Relaxed structures: Fm-3m Tl2PtCl6(111) on P63mc BeO(10-10)

2 cells of Tl2PtCl6(111) on 7 of BeO(10-10), with [10-1] along [2-423]; the film is strained by +3.7% and −2.7% in the plane and −0.2% along its normal. The learned potential PET-MAD placed the film on the substrate, for up to three pairs of terminations. DFT then relaxed up to 6 Å on each side of the interface, with the rest of the substrate held and the rest of the film rigid, and the same atoms of each slab alone.

The interface (98 Be, 48 Cl, 98 O, 8 Pt and 16 Tl atoms), relaxed in r2SCAN+rVV10:
268
Lattice="-5.3774 4.3662 0 -8.0661 -8.7324 0 0 0 50.4" pbc="T T F"
O -10.756 -5.989 6.779
O -8.067 -5.989 6.779
O -10.756 -1.623 6.779
O -8.067 -1.623 6.779
O -5.379 -1.623 6.779
O -2.69 -1.623 6.779
O -5.379 2.743 6.779
Be -10.756 -4.506 7.002
Be -8.068 -4.506 7.002
Be -5.379 -4.506 7.002
Be -8.068 -0.14 7.002
Be -5.379 -0.14 7.002
Be -2.69 -0.14 7.002
Be -5.379 4.226 7.002
Be -9.411 -6.535 7.413
Be -6.723 -6.535 7.413
Be -9.411 -2.169 7.413
Be -6.723 -2.169 7.413
Be -4.034 -2.169 7.413
Be -6.723 2.197 7.413
Be -4.034 2.197 7.413
O -12.101 -3.828 7.479
O -9.412 -3.828 7.479
O -6.724 -3.828 7.479
O -4.035 -3.828 7.479
O -6.724 0.538 7.479
O -4.035 0.538 7.479
O -1.346 0.538 7.479
O -9.412 -6.01 9.071
O -6.723 -6.01 9.071
Be -12.099 -4.381 9.102
Be -9.41 -4.381 9.102
Be -6.722 -4.381 9.102
O -9.412 -1.644 9.071
O -6.723 -1.644 9.071
O -4.034 -1.644 9.071
Be -9.41 -0.015 9.102
Be -6.722 -0.015 9.102
Be -4.033 -0.015 9.102
Be -1.344 -0.015 9.102
O -6.723 2.722 9.071
O -4.034 2.722 9.071
O -8.066 -8.195 9.83
Be -10.755 -6.539 9.823
Be -8.066 -6.539 9.823
O -10.755 -3.829 9.83
O -8.066 -3.829 9.83
O -5.377 -3.829 9.83
Be -10.755 -2.173 9.823
Be -8.066 -2.173 9.823
Be -5.378 -2.173 9.823
Be -2.689 -2.173 9.823
O -8.066 0.537 9.83
O -5.377 0.537 9.83
O -2.689 0.537 9.83
Be -5.378 2.193 9.823
O -10.755 -6.016 11.384
O -8.066 -6.016 11.384
Be -10.755 -4.366 11.384
Be -8.066 -4.366 11.384
Be -5.377 -4.366 11.384
O -10.755 -1.65 11.384
O -8.066 -1.65 11.384
O -5.377 -1.65 11.384
O -2.689 -1.65 11.384
Be -8.066 0 11.384
Be -5.377 0 11.384
Be -2.689 0 11.384
Be 0 0 11.384
O -5.377 2.716 11.384
Be -9.41 -6.55 12.16
Be -6.722 -6.549 12.16
O -12.099 -3.833 12.16
O -9.41 -3.833 12.16
O -6.722 -3.833 12.16
O -4.033 -3.833 12.16
Be -9.41 -2.183 12.16
Be -6.722 -2.183 12.16
Be -4.033 -2.183 12.16
O -6.722 0.533 12.16
O -4.033 0.533 12.16
O -1.344 0.533 12.16
Be -6.722 2.183 12.16
Be -4.033 2.183 12.16
O -9.41 -6.016 13.713
O -6.722 -6.016 13.713
Be -12.099 -4.366 13.713
Be -9.41 -4.366 13.713
Be -6.722 -4.366 13.713
Be -4.033 -4.366 13.713
O -9.41 -1.65 13.713
O -6.722 -1.65 13.713
O -4.033 -1.65 13.713
Be -6.722 0 13.713
Be -4.033 0 13.713
Be -1.344 0 13.713
O -6.722 2.716 13.713
O -4.033 2.716 13.713
O -8.066 -8.2 14.489
Be -8.066 -6.549 14.489
O -10.755 -3.833 14.489
O -8.066 -3.833 14.489
O -5.377 -3.833 14.489
Be -10.755 -2.183 14.489
Be -8.066 -2.183 14.489
Be -5.377 -2.183 14.489
Be -2.689 -2.183 14.489
O -8.066 0.533 14.489
O -5.377 0.533 14.489
O -2.689 0.533 14.489
Be -5.377 2.183 14.489
Be -2.689 2.183 14.489
O -10.755 -6.016 16.041
O -8.066 -6.016 16.041
Be -10.755 -4.366 16.041
Be -8.066 -4.366 16.041
Be -5.377 -4.366 16.041
O -10.755 -1.65 16.041
O -8.066 -1.65 16.041
O -5.377 -1.65 16.041
O -2.689 -1.65 16.041
Be -8.066 0 16.041
Be -5.377 0 16.041
Be -2.689 0 16.041
Be 0 0 16.041
O -5.377 2.716 16.041
Be -9.41 -6.55 16.817
Be -6.722 -6.549 16.817
O -12.099 -3.833 16.817
O -9.41 -3.833 16.817
O -6.722 -3.833 16.817
O -4.033 -3.833 16.817
Be -9.41 -2.183 16.817
Be -6.722 -2.183 16.817
Be -4.033 -2.183 16.817
O -6.722 0.533 16.817
O -4.033 0.533 16.817
O -1.344 0.533 16.817
Be -6.722 2.183 16.817
Be -4.033 2.183 16.817
O -9.405 -6.013 18.373
O -6.72 -6.016 18.384
Be -12.098 -4.356 18.377
Be -9.405 -4.356 18.381
Be -6.722 -4.359 18.381
Be -4.032 -4.355 18.387
O -9.406 -1.647 18.383
O -6.727 -1.646 18.38
O -4.041 -1.65 18.376
Be -6.725 0.011 18.384
Be -4.034 0.011 18.382
Be -1.348 0.013 18.382
O -6.725 2.718 18.373
O -4.03 2.717 18.374
O -8.066 -8.195 19.119
Be -8.074 -6.567 19.122
O -10.748 -3.829 19.117
O -8.057 -3.829 19.14
O -5.384 -3.828 19.137
Be -10.746 -2.201 19.113
Be -8.064 -2.195 19.133
Be -5.389 -2.193 19.116
Be -2.694 -2.196 19.104
O -8.065 0.539 19.138
O -5.38 0.539 19.136
O -2.696 0.537 19.13
Be -5.377 2.171 19.099
Be -2.675 2.167 19.116
O -10.744 -6.022 20.718
O -5.388 -1.636 20.74
O -2.701 -1.636 20.722
O -5.378 2.722 20.721
Be -8.07 -8.714 20.772
O -8.063 -6.02 20.754
Be -10.745 -4.369 20.762
Be -8.067 -4.363 20.782
Be -5.378 -4.352 20.776
O -10.747 -1.647 20.753
O -8.062 -1.645 20.768
Be -8.069 0.017 20.816
Be -5.385 0.026 20.791
Be -2.684 0.025 20.798
Be -6.718 -6.706 21.195
Be -4.04 -2.306 21.208
Be -6.734 2.075 21.204
Be -4.023 2.063 21.187
Be -9.405 -2.322 21.291
Be -6.72 -2.294 21.313
Be -9.414 -6.675 21.352
O -12.085 -3.82 21.372
O -9.41 -3.825 21.396
O -4.047 -3.789 21.4
O -6.721 0.592 21.439
O -4.043 0.581 21.44
O -1.338 0.55 21.397
O -6.721 -3.81 21.458
Cl -9.813 -6.107 23.848
Cl -6.141 -1.594 23.979
Tl -6.567 -4.786 24.093
Cl -9.232 -2.617 24.065
Cl -12.756 -3.934 24.213
Cl -2.487 -0.628 24.165
Tl -5.249 1.446 24.197
Cl -8.668 0.585 24.283
Pt -1.238 0.907 25.387
Pt -7.952 -1.263 25.453
Cl -3.166 1.385 26.646
Cl -8.096 -6.329 26.699
Cl -7.243 -3.096 26.713
Tl -10.745 -4.126 26.819
Cl -6.634 0.113 26.804
Tl -3.908 -1.943 26.878
Cl -9.757 -0.966 26.87
Cl -6.069 3.584 26.879
Tl -7.984 -1.203 29.631
Tl -1.262 0.98 29.631
Cl -11.957 -5.515 29.688
Cl -8.793 -4.448 29.703
Cl -5.235 -3.332 29.688
Cl -11.349 -2.324 29.682
Cl -4.627 -0.14 29.682
Cl -7.449 2.102 29.703
Pt -10.685 -4.1 31.03
Pt -3.964 -1.917 31.03
Cl -10.022 -5.877 32.374
Tl -6.661 -4.812 32.429
Cl -12.578 -3.746 32.358
Cl -9.42 -2.677 32.37
Cl -5.856 -1.563 32.358
Cl -2.699 -0.494 32.37
Cl -8.678 0.672 32.374
Tl -5.317 1.737 32.429
Tl -10.673 -4.114 35.219
Tl -3.951 -1.931 35.219
Cl -7.924 -6.243 35.276
Cl -7.316 -3.051 35.27
Cl -10.137 -0.809 35.291
Cl -6.579 0.307 35.276
Cl -3.416 1.374 35.291
Cl -5.971 3.498 35.27
Pt -6.652 -4.827 36.618
Pt -5.308 1.722 36.618
Cl -8.545 -4.474 37.946
Cl -7.2 2.075 37.946
Cl -5.387 -3.405 37.958
Cl -11.366 -2.239 37.962
Tl -8.005 -1.174 38.017
Cl -4.645 -0.056 37.962
Tl -1.284 1.01 38.017
Cl -4.043 3.144 37.958
Tl -6.674 -4.805 40.824
Tl -5.33 1.744 40.824
Cl -7.519 -8.047 40.904
Cl -10.028 -5.916 40.859
Cl -9.294 -2.575 40.887
Cl -6.174 -1.497 40.904
Cl -2.572 -0.392 40.887
Cl -8.684 0.633 40.859
Pt -8.055 -1.136 42.246
Pt -1.333 1.047 42.246
Tl -10.785 -4.021 43.505
Tl -4.063 -1.837 43.505
Cl -8.148 -6.234 43.568
Cl -7.419 -2.912 43.608
Cl -9.952 -0.767 43.556
Cl -0.697 -0.729 43.608
Cl -6.803 0.315 43.568
Cl -3.23 1.417 43.556

The strained slab of Fm-3m Tl2PtCl6(111) alone (48 Cl, 8 Pt and 16 Tl atoms), relaxed in r2SCAN+rVV10:
72
Lattice="-5.3774 4.3662 0 -8.0661 -8.7324 0 0 0 33.6" pbc="T T F"
Cl -9.931 -5.996 7.033
Cl -8.588 0.552 7.034
Cl -12.773 -3.766 7.077
Cl -9.187 -2.674 7.067
Cl -6.051 -1.584 7.076
Cl -2.465 -0.491 7.067
Tl -6.58 -4.866 7.311
Tl -5.235 1.683 7.309
Pt -7.943 -1.222 8.378
Pt -1.222 0.962 8.378
Cl -8.045 -6.327 9.732
Cl -9.827 -0.862 9.717
Cl -6.701 0.223 9.732
Cl -3.106 1.321 9.718
Tl -10.665 -4.107 9.767
Cl -7.301 -2.991 9.764
Tl -3.944 -1.924 9.767
Cl -5.956 3.559 9.764
Tl -7.989 -1.183 12.607
Tl -1.268 1 12.607
Cl -11.962 -5.495 12.664
Cl -8.799 -4.427 12.679
Cl -5.241 -3.311 12.664
Cl -11.354 -2.303 12.658
Cl -2.077 -2.244 12.679
Cl -4.632 -0.12 12.658
Pt -10.691 -4.079 14.006
Pt -3.969 -1.896 14.006
Cl -12.583 -3.725 15.334
Cl -9.426 -2.657 15.346
Cl -5.861 -1.542 15.334
Cl -2.704 -0.474 15.346
Cl -10.027 -5.857 15.351
Tl -6.666 -4.792 15.405
Cl -8.683 0.693 15.351
Tl -5.322 1.758 15.405
Tl -10.678 -4.094 18.195
Cl -7.321 -3.031 18.246
Tl -3.956 -1.91 18.195
Cl -5.977 3.519 18.246
Cl -7.929 -6.222 18.252
Cl -4.765 -5.155 18.267
Cl -6.585 0.327 18.252
Cl -3.421 1.395 18.267
Pt -6.658 -4.807 19.594
Pt -5.313 1.743 19.594
Cl -8.55 -4.453 20.922
Cl -5.393 -3.384 20.934
Cl -11.372 -2.218 20.939
Cl -4.65 -0.035 20.939
Cl -7.206 2.096 20.922
Cl -4.048 3.165 20.934
Tl -8.011 -1.153 20.993
Tl -1.289 1.03 20.993
Cl -10.034 -5.896 23.836
Tl -6.679 -4.784 23.801
Cl -8.689 0.654 23.836
Tl -5.335 1.765 23.801
Cl -7.524 -8.026 23.881
Cl -9.3 -2.555 23.864
Cl -6.18 -1.477 23.881
Cl -2.578 -0.372 23.864
Pt -8.06 -1.115 25.222
Pt -1.338 1.068 25.222
Cl -8.153 -6.214 26.544
Tl -10.79 -4 26.481
Tl -4.068 -1.817 26.481
Cl -9.957 -0.746 26.533
Cl -6.809 0.336 26.544
Cl -3.236 1.437 26.533
Cl -7.424 -2.892 26.585
Cl -0.703 -0.709 26.585
